Relaxed structures from a DFT study of interstitial S at the prismatic ⟨a⟩ edge dislocation in Ti (P63/mmc)

They can include metastable forms and reference structures, such as a clean host or a free molecule. Learned potentials proposed many of the starting structures, and made any amorphous part.

The defect in the dipole's cell (STi648), relaxed in PBEsol with the first 424 atoms held:
649
Lattice="39.0903 0 0 1.3669 30.2865 0 0 0 9.1859" pbc="T T T"
Ti 35.373 1.464 0.001
Ti 38.375 1.549 0.001
Ti 2.349 1.72 0.001
Ti 5.351 1.794 0.001
Ti 8.366 1.8 0.001
Ti 11.387 1.804 0.001
Ti 30.874 3.868 0.001
Ti 33.861 3.909 0.001
Ti 36.849 3.979 0.001
Ti 0.764 4.079 0.001
Ti 3.854 4.269 0.001
Ti 6.862 4.295 0.001
Ti 9.87 4.295 0.001
Ti 12.877 4.305 0.001
Ti 15.878 4.289 0.001
Ti 26.432 6.398 0.001
Ti 29.382 6.362 0.001
Ti 32.337 6.375 0.001
Ti 35.302 6.436 0.001
Ti 23.477 6.478 0.001
Ti 38.282 6.525 0.001
Ti 2.228 6.642 0.002
Ti 20.506 6.574 0.001
Ti 17.483 6.685 0.001
Ti 5.391 6.898 0.001
Ti 8.375 6.884 0.002
Ti 11.351 6.891 0.001
Ti 14.333 6.92 0.001
Ti 27.943 8.894 0.002
Ti 30.827 8.877 0.002
Ti 33.71 8.913 0.002
Ti 25.071 8.961 0.001
Ti 36.578 9 0.001
Ti 22.211 9.059 0.001
Ti 39.423 9.109 0.001
Ti 19.377 9.171 0.001
Ti 3.113 9.296 0.001
Ti 16.602 9.344 0.001
Ti 5.839 9.607 0.001
Ti 8.523 9.632 0
Ti 11.192 9.638 0.001
Ti 13.875 9.627 0
Ti 29.385 11.42 0.002
Ti 32.224 11.43 0.001
Ti 26.554 11.479 0.002
Ti 35.054 11.508 0.001
Ti 23.729 11.575 0.001
Ti 37.869 11.627 0.001
Ti 20.923 11.703 0.001
Ti 1.561 11.802 0.001
Ti 18.141 11.864 0.001
Ti 4.327 12.024 0.001
Ti 15.372 12.058 0
Ti 7.117 12.158 0
Ti 9.85 12.176 0
Ti 12.583 12.172 0
Ti 27.993 14.013 0.002
Ti 30.789 13.971 0.002
Ti 33.586 14.032 0.001
Ti 36.386 14.142 0.001
Ti 39.161 14.312 0.001
Ti 19.621 14.385 0.001
Ti 2.85 14.49 0
Ti 16.836 14.532 0
Ti 5.649 14.619 0
Ti 14.035 14.642 0
Ti 8.451 14.713 0
Ti 11.234 14.721 0
Ti 34.924 16.655 0.001
Ti 37.693 16.821 0.001
Ti 1.383 16.986 0.001
Ti 4.19 17.102 0
Ti 15.478 17.134 0
Ti 7.008 17.199 0
Ti 12.66 17.216 0
Ti 9.834 17.254 0
Ti 36.209 19.306 0.001
Ti 38.987 19.47 0.001
Ti 2.712 19.585 0
Ti 5.546 19.679 0
Ti 8.393 19.742 0
Ti 14.098 19.705 0
Ti 11.25 19.751 0
Ti 37.467 21.936 0.001
Ti 1.205 22.046 0.001
Ti 4.048 22.139 0
Ti 6.919 22.209 0
Ti 9.806 22.24 0
Ti 12.693 22.23 0
Ti 38.474 24.483 0.001
Ti 2.381 24.583 0.001
Ti 5.343 24.656 0.001
Ti 8.299 24.703 0.001
Ti 11.252 24.716 0.001
Ti 36.793 26.791 0.001
Ti 39.858 26.967 0.001
Ti 3.774 27.076 0.001
Ti 6.763 27.138 0.001
Ti 9.754 27.17 0.001
Ti 12.748 27.167 0.001
Ti 38.268 29.313 0.001
Ti 2.236 29.48 0.001
Ti 5.241 29.573 0.001
Ti 8.236 29.614 0.001
Ti 11.249 29.623 0.001
Ti 33.896 0.686 2.298
Ti 36.899 0.769 2.298
Ti 0.867 0.935 2.298
Ti 3.864 1.004 2.298
Ti 6.856 1.041 2.298
Ti 9.875 1.048 2.298
Ti 12.889 1.037 2.298
Ti 32.376 3.125 2.298
Ti 35.368 3.178 2.298
Ti 38.373 3.281 2.298
Ti 2.346 3.454 2.298
Ti 5.339 3.489 2.298
Ti 8.357 3.471 2.298
Ti 11.383 3.473 2.298
Ti 14.395 3.491 2.297
Ti 27.9 5.572 2.298
Ti 30.854 5.567 2.298
Ti 33.814 5.604 2.298
Ti 36.776 5.669 2.298
Ti 0.678 5.772 2.298
Ti 19.022 5.796 2.297
Ti 3.771 5.925 2.298
Ti 6.843 5.861 2.298
Ti 9.865 5.852 2.298
Ti 12.887 5.869 2.298
Ti 15.95 5.94 2.297
Ti 29.377 8.042 2.298
Ti 23.627 8.146 2.298
Ti 26.494 8.072 2.298
Ti 32.266 8.056 2.298
Ti 35.148 8.111 2.298
Ti 20.787 8.239 2.297
Ti 38.002 8.199 2.298
Ti 1.756 8.311 2.298
Ti 7.156 8.42 2.299
Ti 9.861 8.409 2.297
Ti 12.566 8.43 2.298
Ti 17.958 8.35 2.297
Ti 4.507 8.522 2.297
Ti 15.214 8.545 2.297
Ti 27.948 10.547 2.298
Ti 30.805 10.533 2.298
Ti 25.107 10.613 2.298
Ti 33.66 10.571 2.298
Ti 22.278 10.708 2.297
Ti 36.501 10.655 2.298
Ti 19.467 10.822 2.297
Ti 39.325 10.765 2.298
Ti 3.027 10.933 2.298
Ti 8.491 11.031 2.296
Ti 11.216 11.036 2.297
Ti 16.682 10.976 2.297
Ti 5.783 11.106 2.297
Ti 13.925 11.126 2.296
Ti 29.373 13.038 2.298
Ti 26.55 13.103 2.298
Ti 32.21 13.051 2.298
Ti 35.032 13.135 2.298
Ti 23.738 13.198 2.298
Ti 37.844 13.247 2.298
Ti 20.94 13.322 2.297
Ti 1.539 13.408 2.297
Ti 18.159 13.468 2.297
Ti 4.312 13.583 2.297
Ti 15.382 13.616 2.296
Ti 7.101 13.678 2.296
Ti 9.845 13.676 2.296
Ti 12.59 13.691 2.296
Ti 33.584 15.617 2.298
Ti 36.382 15.738 2.298
Ti 39.16 15.911 2.297
Ti 2.842 16.089 2.297
Ti 16.836 16.133 2.297
Ti 5.642 16.208 2.297
Ti 14.029 16.231 2.296
Ti 8.444 16.283 2.297
Ti 11.225 16.29 2.296
Ti 34.911 18.2 2.297
Ti 37.671 18.414 2.297
Ti 1.352 18.601 2.297
Ti 4.16 18.729 2.297
Ti 6.988 18.82 2.297
Ti 12.653 18.835 2.297
Ti 9.82 18.866 2.297
Ti 36.125 20.921 2.298
Ti 38.881 21.12 2.297
Ti 2.621 21.239 2.297
Ti 5.482 21.335 2.297
Ti 8.358 21.395 2.297
Ti 11.242 21.402 2.297
Ti 36.908 23.605 2.297
Ti 39.953 23.716 2.297
Ti 3.851 23.811 2.297
Ti 6.816 23.886 2.297
Ti 9.772 23.919 2.297
Ti 12.721 23.905 2.297
Ti 38.375 26.168 2.297
Ti 2.291 26.268 2.297
Ti 5.279 26.346 2.297
Ti 8.265 26.399 2.297
Ti 11.247 26.414 2.297
Ti 36.784 28.528 2.297
Ti 39.85 28.698 2.297
Ti 3.764 28.789 2.297
Ti 6.75 28.849 2.297
Ti 9.744 28.885 2.297
Ti 12.745 28.879 2.297
Ti 35.373 1.464 4.594
Ti 38.375 1.549 4.594
Ti 2.349 1.72 4.594
Ti 5.351 1.794 4.594
Ti 8.366 1.8 4.594
Ti 11.387 1.803 4.594
Ti 30.874 3.868 4.594
Ti 33.861 3.909 4.594
Ti 36.849 3.979 4.594
Ti 0.764 4.079 4.594
Ti 3.854 4.269 4.594
Ti 6.862 4.295 4.594
Ti 9.87 4.295 4.594
Ti 12.877 4.305 4.594
Ti 15.878 4.289 4.594
Ti 26.432 6.398 4.594
Ti 29.382 6.362 4.594
Ti 32.337 6.375 4.594
Ti 35.302 6.436 4.594
Ti 23.477 6.478 4.594
Ti 38.282 6.525 4.594
Ti 2.228 6.642 4.595
Ti 20.506 6.574 4.594
Ti 17.483 6.685 4.594
Ti 5.39 6.898 4.594
Ti 8.375 6.884 4.595
Ti 11.351 6.89 4.594
Ti 14.332 6.92 4.594
Ti 27.943 8.894 4.594
Ti 30.827 8.877 4.595
Ti 33.71 8.913 4.595
Ti 25.071 8.961 4.594
Ti 36.578 9 4.594
Ti 22.211 9.059 4.594
Ti 39.423 9.109 4.594
Ti 19.377 9.171 4.594
Ti 3.113 9.296 4.594
Ti 16.602 9.344 4.594
Ti 5.839 9.607 4.594
Ti 8.523 9.632 4.593
Ti 11.192 9.638 4.594
Ti 13.875 9.628 4.593
Ti 29.385 11.419 4.595
Ti 32.224 11.43 4.594
Ti 26.554 11.479 4.594
Ti 35.054 11.508 4.594
Ti 23.729 11.575 4.594
Ti 37.869 11.626 4.594
Ti 20.923 11.703 4.594
Ti 1.561 11.802 4.594
Ti 18.142 11.864 4.594
Ti 4.327 12.024 4.593
Ti 15.372 12.058 4.593
Ti 7.117 12.158 4.593
Ti 9.85 12.176 4.593
Ti 12.583 12.172 4.593
Ti 27.993 14.013 4.594
Ti 30.789 13.971 4.595
Ti 33.586 14.032 4.594
Ti 36.386 14.142 4.594
Ti 39.161 14.313 4.594
Ti 19.621 14.385 4.594
Ti 2.85 14.49 4.593
Ti 16.836 14.532 4.593
Ti 5.649 14.619 4.593
Ti 14.035 14.642 4.593
Ti 8.451 14.714 4.593
Ti 11.234 14.721 4.593
Ti 34.924 16.655 4.594
Ti 37.693 16.821 4.594
Ti 1.383 16.986 4.594
Ti 4.19 17.102 4.593
Ti 15.478 17.134 4.593
Ti 7.008 17.199 4.593
Ti 12.66 17.216 4.593
Ti 9.834 17.254 4.593
Ti 36.209 19.306 4.594
Ti 38.987 19.47 4.594
Ti 2.712 19.585 4.593
Ti 5.546 19.679 4.593
Ti 8.393 19.742 4.593
Ti 14.098 19.705 4.593
Ti 11.25 19.751 4.593
Ti 37.467 21.935 4.594
Ti 1.205 22.046 4.594
Ti 4.048 22.139 4.593
Ti 6.919 22.209 4.593
Ti 9.806 22.24 4.593
Ti 12.693 22.23 4.593
Ti 38.474 24.483 4.594
Ti 2.381 24.582 4.593
Ti 5.343 24.656 4.594
Ti 8.299 24.703 4.593
Ti 11.252 24.716 4.593
Ti 36.793 26.791 4.594
Ti 39.858 26.967 4.594
Ti 3.774 27.076 4.594
Ti 6.763 27.138 4.594
Ti 9.754 27.17 4.594
Ti 12.748 27.167 4.594
Ti 38.268 29.313 4.594
Ti 2.236 29.48 4.594
Ti 5.241 29.573 4.594
Ti 8.236 29.614 4.594
Ti 11.249 29.623 4.594
Ti 33.896 0.685 6.891
Ti 36.899 0.769 6.89
Ti 0.867 0.935 6.891
Ti 3.864 1.004 6.89
Ti 6.856 1.041 6.891
Ti 9.875 1.048 6.891
Ti 12.889 1.037 6.89
Ti 32.376 3.125 6.891
Ti 35.368 3.178 6.891
Ti 38.373 3.281 6.891
Ti 2.346 3.454 6.891
Ti 5.339 3.489 6.891
Ti 8.357 3.471 6.891
Ti 11.383 3.473 6.891
Ti 14.395 3.491 6.89
Ti 27.901 5.572 6.891
Ti 30.854 5.567 6.891
Ti 33.814 5.604 6.891
Ti 36.776 5.669 6.891
Ti 0.678 5.773 6.891
Ti 19.022 5.796 6.89
Ti 3.771 5.925 6.891
Ti 6.843 5.861 6.89
Ti 9.865 5.852 6.891
Ti 12.887 5.869 6.891
Ti 15.95 5.94 6.89
Ti 29.377 8.042 6.891
Ti 23.627 8.146 6.891
Ti 26.494 8.072 6.891
Ti 32.266 8.056 6.891
Ti 35.148 8.111 6.891
Ti 20.787 8.239 6.89
Ti 38.002 8.199 6.891
Ti 1.756 8.311 6.891
Ti 7.156 8.42 6.893
Ti 9.861 8.409 6.89
Ti 12.566 8.43 6.89
Ti 17.958 8.35 6.89
Ti 4.507 8.522 6.89
Ti 15.214 8.545 6.89
Ti 27.948 10.547 6.891
Ti 30.805 10.533 6.891
Ti 25.107 10.613 6.891
Ti 33.66 10.571 6.891
Ti 22.278 10.708 6.89
Ti 36.501 10.655 6.891
Ti 19.467 10.822 6.89
Ti 39.325 10.765 6.891
Ti 3.027 10.933 6.891
Ti 8.491 11.031 6.889
Ti 11.216 11.037 6.89
Ti 16.682 10.977 6.89
Ti 5.783 11.106 6.89
Ti 13.925 11.126 6.889
Ti 29.373 13.038 6.891
Ti 26.55 13.103 6.891
Ti 32.21 13.051 6.891
Ti 35.033 13.135 6.891
Ti 23.738 13.198 6.891
Ti 37.844 13.247 6.891
Ti 20.94 13.322 6.89
Ti 1.539 13.408 6.89
Ti 18.159 13.468 6.89
Ti 4.312 13.583 6.89
Ti 15.382 13.616 6.889
Ti 7.101 13.678 6.889
Ti 9.845 13.676 6.89
Ti 12.59 13.691 6.889
Ti 33.584 15.617 6.891
Ti 36.382 15.738 6.891
Ti 39.16 15.911 6.89
Ti 2.842 16.089 6.89
Ti 16.835 16.133 6.89
Ti 5.642 16.209 6.89
Ti 14.029 16.231 6.89
Ti 8.444 16.283 6.89
Ti 11.226 16.29 6.89
Ti 34.912 18.2 6.89
Ti 37.67 18.414 6.89
Ti 1.352 18.601 6.89
Ti 4.16 18.729 6.89
Ti 6.988 18.82 6.89
Ti 12.653 18.835 6.89
Ti 9.82 18.866 6.89
Ti 36.125 20.92 6.891
Ti 38.881 21.12 6.891
Ti 2.621 21.239 6.89
Ti 5.482 21.335 6.89
Ti 8.358 21.395 6.89
Ti 11.242 21.402 6.89
Ti 36.907 23.605 6.89
Ti 39.953 23.716 6.89
Ti 3.851 23.811 6.89
Ti 6.816 23.886 6.89
Ti 9.772 23.919 6.89
Ti 12.721 23.905 6.89
Ti 38.375 26.168 6.89
Ti 2.291 26.268 6.89
Ti 5.279 26.346 6.89
Ti 8.265 26.399 6.89
Ti 11.247 26.414 6.89
Ti 36.784 28.528 6.89
Ti 39.85 28.698 6.89
Ti 3.764 28.789 6.89
Ti 6.75 28.849 6.89
Ti 9.744 28.885 6.89
Ti 12.745 28.879 6.89
Ti 26.395 1.424 -0.001
Ti 29.4 1.403 0.004
Ti 32.393 1.415 0
Ti 20.43 1.569 0.002
Ti 17.38 1.739 0.003
Ti 14.392 1.802 0
Ti 27.898 3.879 0
Ti 18.943 4.114 0
Ti 25.189 14.096 0.002
Ti 22.398 14.224 0.001
Ti 26.633 16.615 0.009
Ti 29.407 16.575 0.004
Ti 32.142 16.574 0.003
Ti 23.854 16.745 0.001
Ti 21.084 16.904 0.011
Ti 18.287 17.031 0.002
Ti 28.058 19.163 0.015
Ti 30.764 19.232 0.01
Ti 22.561 19.416 0.018
Ti 19.75 19.521 0.002
Ti 16.929 19.624 0.002
Ti 26.761 21.724 0.047
Ti 34.74 21.734 0.003
Ti 32.101 21.854 0.006
Ti 21.246 21.997 0.004
Ti 35.364 24.341 0.003
Ti 32.327 24.414 0.001
Ti 17.139 24.629 0.003
Ti 14.196 24.692 0.001
Ti 30.791 26.815 0.006
Ti 33.816 26.789 0.002
Ti 21.689 26.934 0.003
Ti 15.721 27.132 0.002
Ti 32.285 29.232 -0.001
Ti 35.279 29.258 0.002
Ti 14.254 29.617 0.001
Ti 17.244 29.572 0
S 24.633 25.09 1.154
Ti 24.875 0.69 2.287
Ti 27.888 0.668 2.294
Ti 30.902 0.66 2.296
Ti 21.895 0.76 2.293
Ti 18.843 0.924 2.291
Ti 15.867 0.997 2.296
Ti 26.389 3.139 2.29
Ti 29.381 3.114 2.297
Ti 23.401 3.175 2.298
Ti 20.411 3.297 2.291
Ti 17.375 3.459 2.296
Ti 24.945 5.619 2.297
Ti 22.003 5.692 2.297
Ti 30.782 15.542 2.299
Ti 27.985 15.582 2.298
Ti 25.181 15.682 2.303
Ti 22.393 15.818 2.301
Ti 19.615 15.992 2.297
Ti 26.633 18.133 2.302
Ti 29.403 18.08 2.303
Ti 32.132 18.09 2.299
Ti 23.86 18.291 2.306
Ti 21.097 18.528 2.299
Ti 18.301 18.653 2.293
Ti 15.48 18.758 2.295
Ti 28.087 20.613 2.309
Ti 30.747 20.635 2.304
Ti 33.416 20.624 2.293
Ti 25.353 20.687 2.332
Ti 22.664 21.052 2.324
Ti 19.833 21.178 2.291
Ti 16.986 21.277 2.296
Ti 14.119 21.353 2.296
Ti 27.865 23.34 2.32
Ti 33.773 23.343 2.295
Ti 30.812 23.381 2.294
Ti 21.607 23.676 2.303
Ti 15.657 23.843 2.292
Ti 18.624 23.75 2.291
Ti 29.297 25.973 2.308
Ti 32.294 25.972 2.295
Ti 35.285 25.984 2.297
Ti 20.144 26.228 2.3
Ti 17.194 26.315 2.291
Ti 14.222 26.378 2.296
Ti 24.753 28.512 2.308
Ti 27.8 28.491 2.301
Ti 30.772 28.482 2.302
Ti 33.782 28.472 2.298
Ti 21.648 28.683 2.304
Ti 15.728 28.833 2.296
Ti 18.699 28.766 2.301
Ti 26.359 26.044 2.413
Ti 23.118 26.209 2.485
Ti 24.836 23.322 2.587
Ti 23.413 1.446 4.592
Ti 26.41 1.436 4.581
Ti 29.406 1.409 4.592
Ti 32.396 1.417 4.596
Ti 20.41 1.577 4.577
Ti 17.377 1.742 4.593
Ti 14.39 1.806 4.595
Ti 24.916 3.926 4.59
Ti 27.897 3.882 4.593
Ti 21.934 4.005 4.59
Ti 18.944 4.117 4.592
Ti 25.189 14.091 4.598
Ti 22.397 14.219 4.597
Ti 26.641 16.604 4.599
Ti 29.406 16.572 4.599
Ti 32.141 16.574 4.595
Ti 23.851 16.729 4.608
Ti 21.078 16.898 4.593
Ti 18.285 17.029 4.594
Ti 33.466 19.148 4.594
Ti 25.327 19.185 4.626
Ti 28.046 19.167 4.588
Ti 30.762 19.23 4.597
Ti 22.549 19.379 4.607
Ti 19.743 19.515 4.588
Ti 16.928 19.622 4.59
Ti 34.741 21.734 4.597
Ti 26.722 21.793 4.569
Ti 32.106 21.849 4.587
Ti 29.411 21.86 4.581
Ti 21.233 21.969 4.579
Ti 18.417 22.09 4.595
Ti 15.565 22.178 4.593
Ti 35.367 24.34 4.592
Ti 23.031 24.405 4.628
Ti 26.405 24.402 4.645
Ti 29.351 24.428 4.598
Ti 32.339 24.415 4.595
Ti 17.125 24.632 4.58
Ti 20.063 24.555 4.575
Ti 14.194 24.69 4.592
Ti 24.798 26.781 4.63
Ti 30.833 26.814 4.595
Ti 33.82 26.787 4.597
Ti 27.885 26.859 4.622
Ti 21.571 26.989 4.626
Ti 15.719 27.13 4.593
Ti 18.666 27.059 4.596
Ti 32.297 29.243 4.597
Ti 23.226 29.281 4.561
Ti 26.31 29.253 4.568
Ti 29.293 29.271 4.608
Ti 35.284 29.259 4.594
Ti 20.206 29.506 4.605
Ti 14.251 29.616 4.594
Ti 17.227 29.58 4.594
Ti 24.028 21.778 4.694
Ti 21.475 23.593 6.819
Ti 24.734 23.555 6.816
Ti 23.093 26.182 6.833
Ti 24.729 28.647 6.81
Ti 24.911 0.711 6.873
Ti 27.891 0.684 6.893
Ti 30.892 0.66 6.892
Ti 21.847 0.784 6.868
Ti 18.843 0.938 6.896
Ti 15.872 0.996 6.89
Ti 26.391 3.143 6.89
Ti 29.385 3.115 6.891
Ti 23.401 3.198 6.878
Ti 20.408 3.298 6.889
Ti 17.371 3.46 6.89
Ti 24.949 5.622 6.888
Ti 21.998 5.695 6.888
Ti 30.783 15.541 6.893
Ti 27.984 15.582 6.896
Ti 25.183 15.69 6.896
Ti 22.389 15.828 6.895
Ti 19.617 15.992 6.893
Ti 26.646 18.138 6.903
Ti 29.403 18.083 6.893
Ti 32.131 18.09 6.891
Ti 23.861 18.334 6.902
Ti 21.093 18.509 6.899
Ti 18.297 18.649 6.89
Ti 15.479 18.754 6.889
Ti 28.099 20.574 6.89
Ti 30.75 20.628 6.895
Ti 33.414 20.63 6.888
Ti 25.416 20.803 6.903
Ti 19.821 21.147 6.89
Ti 22.628 21.057 6.925
Ti 16.97 21.263 6.887
Ti 14.112 21.354 6.889
Ti 27.907 23.267 6.859
Ti 33.78 23.348 6.892
Ti 30.829 23.365 6.884
Ti 15.653 23.846 6.889
Ti 18.573 23.758 6.875
Ti 26.362 26.023 6.867
Ti 29.298 25.965 6.899
Ti 32.288 25.971 6.898
Ti 35.285 25.982 6.891
Ti 20.149 26.212 6.901
Ti 17.182 26.309 6.895
Ti 14.218 26.38 6.89
Ti 27.74 28.507 6.906
Ti 30.761 28.471 6.892
Ti 33.783 28.473 6.891
Ti 21.68 28.685 6.905
Ti 15.728 28.833 6.891
Ti 18.7 28.762 6.888
Ti 22.957 24.372 8.943
Ti 24.753 26.914 8.941
Ti 26.377 24.316 9.02
Ti 23.409 1.482 9.165
Ti 24.909 3.932 9.185
Ti 21.941 4.014 9.185
Ti 33.466 19.146 9.185
Ti 25.32 19.248 9.178
Ti 24.077 21.88 9.178
Ti 29.401 21.861 9.18
Ti 18.411 22.092 9.176
Ti 15.563 22.175 9.184
Ti 29.328 24.417 9.164
Ti 20.061 24.525 9.169
Ti 27.794 26.802 9.181
Ti 18.706 27.065 9.184
Ti 23.276 29.329 9.166
Ti 26.248 29.272 9.169
Ti 29.275 29.252 9.183
Ti 20.227 29.479 9.185

The defect in the perfect supercell (STi256), relaxed in PBEsol with the first 40 atoms held:
257
Lattice="23.2114 0 0 11.6057 20.1017 0 0 0 9.1859" pbc="T T T"
Ti 14.507 1.675 0
Ti 14.507 6.701 0
Ti 10.155 9.213 0
Ti 18.859 9.213 0
Ti 23.212 11.726 0
Ti 26.113 11.726 0
Ti 29.014 11.726 0
Ti 24.662 14.239 0
Ti 27.564 14.239 0
Ti 26.113 16.751 0
Ti 14.507 3.35 2.297
Ti 13.056 5.863 2.297
Ti 15.958 5.863 2.297
Ti 11.606 8.376 2.297
Ti 14.507 8.376 2.297
Ti 17.409 8.376 2.297
Ti 7.254 10.888 2.297
Ti 21.761 10.888 2.297
Ti 26.113 13.401 2.297
Ti 26.113 18.427 2.297
Ti 14.507 1.675 4.593
Ti 14.507 6.701 4.593
Ti 10.155 9.213 4.593
Ti 18.859 9.213 4.593
Ti 23.212 11.726 4.593
Ti 26.113 11.726 4.593
Ti 29.014 11.726 4.593
Ti 24.662 14.239 4.593
Ti 27.564 14.239 4.593
Ti 26.113 16.751 4.593
Ti 14.507 3.35 6.889
Ti 13.056 5.863 6.889
Ti 15.958 5.863 6.889
Ti 11.606 8.376 6.889
Ti 14.507 8.376 6.889
Ti 17.409 8.376 6.889
Ti 7.254 10.888 6.889
Ti 21.761 10.888 6.889
Ti 26.113 13.401 6.889
Ti 26.113 18.427 6.889
Ti 2.902 1.734 0.029
Ti 8.748 1.675 0.016
Ti 11.621 1.678 0.002
Ti 17.394 1.678 0.001
Ti 20.268 1.676 0.016
Ti 7.275 4.225 0.016
Ti 10.173 4.199 0.007
Ti 13.063 4.191 0.002
Ti 15.953 4.191 0.002
Ti 18.843 4.199 0.007
Ti 21.741 4.226 0.016
Ti 8.713 6.712 0.001
Ti 11.611 6.705 0.002
Ti 17.405 6.705 0.002
Ti 20.302 6.712 0.001
Ti 13.057 9.209 0.002
Ti 15.96 9.208 0.001
Ti 11.601 11.712 0.001
Ti 14.508 11.707 0.007
Ti 17.415 11.712 0.001
Ti 13.037 14.202 0.015
Ti 15.98 14.203 0.015
Ti 13.009 19.233 0.025
Ti 16.007 19.232 0.027
Ti 5.922 1.744 0.067
Ti 23.094 1.744 0.065
Ti 14.508 16.618 0.065
Ti 2.9 3.489 2.229
Ti 11.488 18.358 2.231
Ti 17.526 18.358 2.232
Ti 7.273 0.814 2.323
Ti 10.172 0.833 2.307
Ti 13.061 0.837 2.297
Ti 15.951 0.837 2.297
Ti 18.84 0.833 2.306
Ti 21.739 0.815 2.321
Ti 1.397 0.863 2.269
Ti 4.404 0.864 2.271
Ti 8.695 3.345 2.298
Ti 11.606 3.348 2.299
Ti 17.407 3.348 2.299
Ti 20.317 3.345 2.299
Ti 5.789 3.377 2.322
Ti 23.222 3.377 2.32
Ti 4.373 5.899 2.279
Ti 7.258 5.88 2.306
Ti 10.152 5.864 2.299
Ti 18.861 5.864 2.299
Ti 21.755 5.881 2.306
Ti 24.639 5.9 2.279
Ti 5.808 8.388 2.295
Ti 8.707 8.38 2.297
Ti 20.306 8.381 2.297
Ti 23.205 8.388 2.295
Ti 26.112 8.395 2.288
Ti 10.151 10.882 2.297
Ti 13.054 10.889 2.299
Ti 15.96 10.889 2.299
Ti 18.862 10.883 2.298
Ti 24.66 10.894 2.295
Ti 27.564 10.893 2.295
Ti 8.694 13.388 2.295
Ti 11.592 13.386 2.305
Ti 14.506 13.412 2.299
Ti 17.421 13.386 2.306
Ti 20.319 13.388 2.295
Ti 23.216 13.397 2.295
Ti 29.008 13.397 2.295
Ti 10.132 15.877 2.281
Ti 13.024 15.907 2.319
Ti 15.988 15.908 2.32
Ti 18.881 15.876 2.281
Ti 21.777 15.903 2.289
Ti 24.666 15.911 2.295
Ti 27.557 15.911 2.295
Ti 30.447 15.903 2.289
Ti 14.505 18.37 2.271
Ti 20.352 18.425 2.28
Ti 23.226 18.424 2.295
Ti 28.998 18.424 2.295
Ti 31.872 18.426 2.28
Ti 2.904 1.825 4.373
Ti 12.93 19.192 4.381
Ti 16.087 19.19 4.38
Ti 5.817 1.682 4.603
Ti 8.714 1.684 4.598
Ti 11.617 1.678 4.597
Ti 17.398 1.678 4.597
Ti 20.302 1.684 4.597
Ti 23.198 1.683 4.6
Ti 4.353 4.233 4.575
Ti 7.266 4.191 4.597
Ti 10.156 4.188 4.592
Ti 13.058 4.192 4.593
Ti 15.957 4.192 4.593
Ti 18.859 4.189 4.593
Ti 21.75 4.192 4.596
Ti 24.663 4.234 4.574
Ti 5.805 6.71 4.594
Ti 8.712 6.708 4.597
Ti 11.609 6.701 4.593
Ti 17.406 6.701 4.593
Ti 20.303 6.709 4.597
Ti 23.212 6.711 4.595
Ti 26.114 6.715 4.579
Ti 7.258 9.216 4.593
Ti 13.059 9.211 4.593
Ti 15.957 9.211 4.593
Ti 21.758 9.216 4.593
Ti 24.663 9.219 4.592
Ti 27.564 9.218 4.592
Ti 8.704 11.722 4.593
Ti 11.603 11.715 4.597
Ti 14.508 11.725 4.592
Ti 17.413 11.716 4.597
Ti 20.312 11.721 4.594
Ti 10.148 14.232 4.592
Ti 13.058 14.226 4.597
Ti 15.957 14.226 4.596
Ti 18.868 14.232 4.594
Ti 21.766 14.237 4.592
Ti 30.461 14.237 4.591
Ti 11.57 16.729 4.573
Ti 14.507 16.73 4.598
Ti 17.447 16.73 4.575
Ti 20.323 16.745 4.581
Ti 23.216 16.749 4.592
Ti 29.011 16.749 4.591
Ti 31.904 16.745 4.581
Ti 18.899 19.242 4.575
Ti 33.328 19.243 4.573
Ti 21.771 19.261 4.594
Ti 24.667 19.266 4.593
Ti 27.56 19.267 4.593
Ti 30.456 19.262 4.593
S 2.904 0.007 5.74
Ti 10.164 0.841 6.889
Ti 13.06 0.836 6.889
Ti 15.952 0.835 6.889
Ti 18.848 0.841 6.888
Ti 7.292 0.858 6.909
Ti 21.72 0.858 6.906
Ti 2.901 3.361 6.881
Ti 5.841 3.372 6.908
Ti 8.716 3.357 6.902
Ti 11.609 3.353 6.891
Ti 17.404 3.353 6.89
Ti 20.297 3.357 6.901
Ti 23.171 3.372 6.906
Ti 4.348 5.873 6.885
Ti 7.26 5.868 6.888
Ti 10.159 5.865 6.891
Ti 18.854 5.865 6.89
Ti 21.752 5.868 6.887
Ti 24.665 5.872 6.884
Ti 5.806 8.386 6.885
Ti 8.704 8.379 6.889
Ti 20.309 8.38 6.889
Ti 23.207 8.386 6.885
Ti 26.112 8.374 6.889
Ti 10.15 10.884 6.889
Ti 13.057 10.884 6.89
Ti 15.957 10.883 6.89
Ti 18.863 10.885 6.889
Ti 24.664 10.89 6.889
Ti 27.56 10.89 6.889
Ti 8.696 13.392 6.885
Ti 11.601 13.39 6.888
Ti 14.506 13.387 6.9
Ti 17.41 13.391 6.888
Ti 20.317 13.392 6.885
Ti 23.214 13.4 6.889
Ti 29.01 13.401 6.889
Ti 10.142 15.908 6.884
Ti 13.055 15.87 6.906
Ti 15.957 15.87 6.906
Ti 18.869 15.909 6.885
Ti 21.761 15.912 6.89
Ti 24.662 15.91 6.889
Ti 27.561 15.91 6.889
Ti 30.463 15.913 6.89
Ti 11.587 18.416 6.88
Ti 17.424 18.417 6.883
Ti 20.32 18.418 6.886
Ti 23.222 18.424 6.886
Ti 29.002 18.424 6.885
Ti 31.904 18.418 6.885
Ti 1.32 0.909 7.106
Ti 4.479 0.908 7.111
Ti 14.504 18.278 7.098
Ti 4.383 4.192 9.159
Ti 24.632 4.193 9.159
Ti 5.817 6.715 9.175
Ti 23.199 6.715 9.174
Ti 26.114 6.691 9.183
Ti 7.257 9.219 9.185
Ti 21.759 9.219 9.185
Ti 24.661 9.213 9.183
Ti 27.566 9.212 9.183
Ti 8.702 11.722 9.185
Ti 20.314 11.72 9.184
Ti 10.15 14.221 9.176
Ti 18.866 14.22 9.176
Ti 21.76 14.237 9.183
Ti 30.467 14.237 9.183
Ti 11.615 16.722 9.16
Ti 17.4 16.722 9.161
Ti 20.302 16.756 9.183
Ti 23.212 16.754 9.183
Ti 29.015 16.754 9.183
Ti 31.926 16.757 9.183
Ti 18.878 19.289 9.162
Ti 21.78 19.269 9.177
Ti 24.669 19.264 9.185
Ti 27.559 19.264 9.185
Ti 30.447 19.269 9.176
Ti 33.348 19.289 9.161
